Relaxed surfaces of KTl3Cr2V2F12 (P-4m2)

Miller indices refer to the conventional cell with roughly a = 5.8 Å, c = 8.8 Å. A slab's termination, or an adsorbate's site, needn't be the most stable one. Unless it was free, the lattice is the bulk crystal's, which may come from another functional.

A (001) slab (8 Cr, 48 F, 4 K, 12 Tl and 8 V atoms), relaxed in r2SCAN:
80
Lattice="8.12 0 0 0 8.12 0 0 0 33.5339" pbc="T T F"
Tl 0 0 7.92
Tl 4.06 0 7.916
F 2.034 1.714 8.125
F 6.086 6.406 8.125
V 2.035 2.039 10.075
F 4.134 1.982 10.127
Cr 6.094 2.044 10.128
F 8.056 1.97 10.139
Cr 2.026 6.076 10.128
F 3.986 6.138 10.127
V 6.085 6.081 10.075
F 0.064 6.15 10.139
F 6.138 0.067 10.196
F 6.046 3.995 10.153
F 2.074 4.125 10.153
F 1.982 8.053 10.196
F 2.045 2.08 12.138
F 6.075 6.04 12.138
Tl 0 4.06 12.249
K 4.06 4.06 12.245
K 0 0 12.304
Tl 4.06 0 12.313
F 6.084 2.037 12.406
F 2.036 6.083 12.406
F 1.999 0.054 14.453
F 0.052 2 14.456
Cr 2.029 2.033 14.486
V 6.09 2.031 14.486
F 4.007 2.059 14.475
F 2.056 4.009 14.482
F 6.064 4.111 14.482
V 2.03 6.089 14.486
F 4.113 6.061 14.475
Cr 6.091 6.087 14.486
F 8.068 6.12 14.456
F 6.121 8.066 14.453
F 6.092 2.026 16.553
F 2.028 6.094 16.553
Tl 0 0 16.769
Tl 4.06 0 16.774
Tl 0 4.06 16.759
Tl 4.06 4.06 16.765
F 2.032 2.034 16.981
F 6.088 6.086 16.981
V 2.03 2.029 19.048
Cr 6.089 2.027 19.048
Cr 2.031 6.093 19.048
V 6.09 6.091 19.048
F 6.117 0.051 19.054
F 8.067 2.001 19.06
F 4.112 2.06 19.078
F 6.059 4.006 19.081
F 2.061 4.114 19.081
F 0.053 6.119 19.06
F 4.008 6.06 19.078
F 2.003 8.069 19.054
F 2.024 2.023 21.129
F 6.096 6.097 21.129
Tl 0 4.06 21.221
K 4.06 4.06 21.23
K 0 0 21.288
Tl 4.06 0 21.285
F 6.104 1.982 21.396
F 2.016 6.138 21.396
F 2.076 3.993 23.341
F 6.044 4.127 23.341
F 1.987 0.064 23.379
Cr 2.034 2.015 23.406
F 0.073 2.076 23.407
F 3.995 2.092 23.396
F 4.125 6.028 23.396
F 8.047 6.044 23.407
Cr 6.086 6.105 23.406
F 6.133 8.056 23.379
V 6.095 2.021 23.46
V 2.025 6.099 23.46
F 6.094 2.345 25.411
F 2.026 5.775 25.411
Tl 0 4.06 25.617
Tl 4.06 4.06 25.615

A (001) slab (4 Cr, 24 F, 2 K, 6 Tl and 4 V atoms), relaxed in r2SCAN with the first 20 atoms held:
40
Lattice="5.7417 0 0 0 5.7417 0 0 0 31.4612" pbc="T T F"
V 2.871 0 12.223
F 1.378 1.455 12.193
F 4.364 1.455 12.193
Cr 0 2.871 12.215
F 1.378 4.287 12.193
F 4.364 4.287 12.193
F 2.871 0 14.296
Tl 0 0 14.495
Tl 2.871 2.871 14.495
F 0 2.871 14.694
Cr 2.871 0 16.775
F 1.455 1.378 16.797
F 4.287 1.378 16.797
V 0 2.871 16.767
F 1.455 4.364 16.797
F 4.287 4.364 16.797
F 0 2.871 18.828
K 0 0 18.989
Tl 2.871 2.871 18.989
F 2.871 0 19.149
Cr 2.871 0 7.829
F 1.454 1.384 7.853
F 4.287 1.384 7.853
V 0 2.871 7.878
F 1.454 4.357 7.853
F 4.287 4.357 7.853
F 0 2.871 9.878
K 0 0 9.972
Tl 2.871 2.871 9.974
F 2.871 0 10.15
V 2.871 0 21.216
F 1.381 1.444 21.208
F 4.361 1.444 21.208
Cr 0 2.871 21.241
F 1.381 4.298 21.208
F 4.361 4.298 21.208
F 2.871 0 23.269
Tl 0 0 23.433
Tl 2.871 2.871 23.426
F 0 2.871 23.488

A (110) slab (6 Cr, 36 F, 3 K, 9 Tl and 6 V atoms), relaxed in r2SCAN with the first 20 atoms held:
60
Lattice="8.12 0 0 0 8.987 0 0 0 25.791" pbc="T T F"
F 4.114 2.191 11.84
F 4.006 6.796 11.84
F 2.03 0.16 11.867
V 2.03 2.222 11.867
Cr 6.09 2.214 11.867
F 8.066 2.191 11.894
F 2.03 4.294 11.867
F 6.09 4.693 11.867
F 0.054 6.796 11.894
Cr 2.03 6.773 11.867
V 6.09 6.765 11.867
F 6.09 8.827 11.867
F 6.117 2.191 13.843
F 2.003 6.796 13.843
K 0 0 13.897
Tl 4.06 0 13.897
Tl 0 4.493 13.897
Tl 4.06 4.493 13.897
F 2.003 2.191 13.951
F 6.117 6.796 13.951
Cr 2.038 2.093 7.722
F 0.056 2.184 7.698
F 4.017 2.155 7.746
F 4.103 6.832 7.746
F 8.064 6.803 7.697
Cr 6.082 6.894 7.722
F 6.054 0.029 7.795
V 6.094 2.195 7.835
F 6.095 4.3 7.813
F 2.025 4.687 7.813
V 2.026 6.792 7.835
F 2.066 8.958 7.795
Tl 0 4.493 9.653
Tl 4.06 4.494 9.671
Tl 0 0 9.797
K 4.06 0 9.798
F 2.06 2.21 9.844
F 6.06 6.777 9.844
F 6.053 2.118 9.868
F 2.067 6.868 9.868
F 6.21 0.163 15.909
Cr 2.049 2.217 15.938
F 4.028 2.204 15.856
F 8.066 6.744 15.89
V 2.026 6.783 15.945
Cr 6.082 6.783 15.939
F 1.905 8.838 15.917
F 0.07 2.226 16.003
V 6.11 2.218 15.952
F 4.104 6.857 15.989
F 6.062 4.289 16.079
F 2.062 4.713 16.07
K 4.069 8.971 17.778
Tl 0.012 0.014 17.913
F 2.212 2.132 17.864
Tl 0.137 4.803 17.914
F 6.156 6.889 17.867
F 5.836 2.124 17.956
Tl 4.183 4.171 17.967
F 1.882 6.893 17.957

A (112) slab (8 Cr, 48 F, 4 K, 12 Tl and 8 V atoms), relaxed in r2SCAN:
80
Lattice="8.12 0 0 0 12.112 0 0 0 27.6041" pbc="T T F"
F 6.08 11.188 8.116
F 2.029 2.002 8.17
F 6.141 5.206 8.162
F 1.934 7.957 8.209
Tl 4.082 0.611 9.136
Tl 8.073 0.603 9.111
Tl 4.053 6.638 9.08
F 8.104 3.71 9.341
K 8.056 6.648 9.29
V 1.991 9.564 9.33
F 8.033 9.601 9.313
F 4.075 9.684 9.324
Cr 6.059 9.734 9.332
V 2.052 3.562 9.368
F 4.136 3.652 9.386
Cr 6.118 3.73 9.35
F 2.058 5.299 10.508
F 1.995 11.317 10.462
F 6.083 8.209 10.602
F 6.108 2.257 10.679
F 6.063 5.309 11.009
F 2.034 8.473 11.042
F 6.105 11.413 10.998
F 2.113 2.495 11.091
F 0.058 6.945 12.214
F 4.021 0.946 12.279
V 6.106 0.933 12.284
F 0.076 0.96 12.341
Cr 2.05 0.95 12.32
Tl 8.112 3.945 12.327
K 4.067 3.971 12.318
Cr 2.035 6.941 12.29
F 4.004 6.897 12.269
V 6.084 6.945 12.263
Tl 0.003 10.029 12.32
Tl 4.056 10.018 12.319
F 6.08 2.535 13.583
F 6.09 8.551 13.568
F 2.072 5.508 13.652
F 2.016 11.661 13.715
F 6.076 5.622 13.888
F 2.021 2.636 14.02
F 2.031 8.731 14.036
F 6.132 11.776 13.952
K 0.007 1.201 15.284
Tl 4.052 1.227 15.275
V 2.046 4.239 15.319
F 4.136 4.212 15.263
Cr 6.11 4.221 15.283
F 8.081 4.225 15.324
Tl 4.063 7.256 15.282
Tl 8.116 7.266 15.283
V 2.024 10.338 15.34
Cr 6.095 10.343 15.314
F 8.064 10.386 15.334
F 4.118 10.338 15.39
F 6.173 2.676 16.512
F 2.045 5.871 16.605
F 6.094 8.81 16.562
F 2.003 11.974 16.594
F 2.048 2.914 16.923
F 2.023 9.075 17.001
F 6.055 5.965 17.143
F 6.117 11.984 17.096
F 0.076 1.52 18.218
V 6.112 1.609 18.235
Cr 2.058 1.441 18.253
F 4.044 1.462 18.262
Cr 1.998 7.55 18.271
F 0.015 7.599 18.279
F 3.973 7.681 18.291
V 6.051 7.719 18.274
K 3.996 10.636 18.312
Tl 0.023 4.56 18.466
Tl 4.013 4.569 18.491
Tl 8.113 10.646 18.522
F 6.089 3.17 19.433
F 5.994 9.328 19.394
F 2.081 12.078 19.441
F 2.019 6.094 19.487
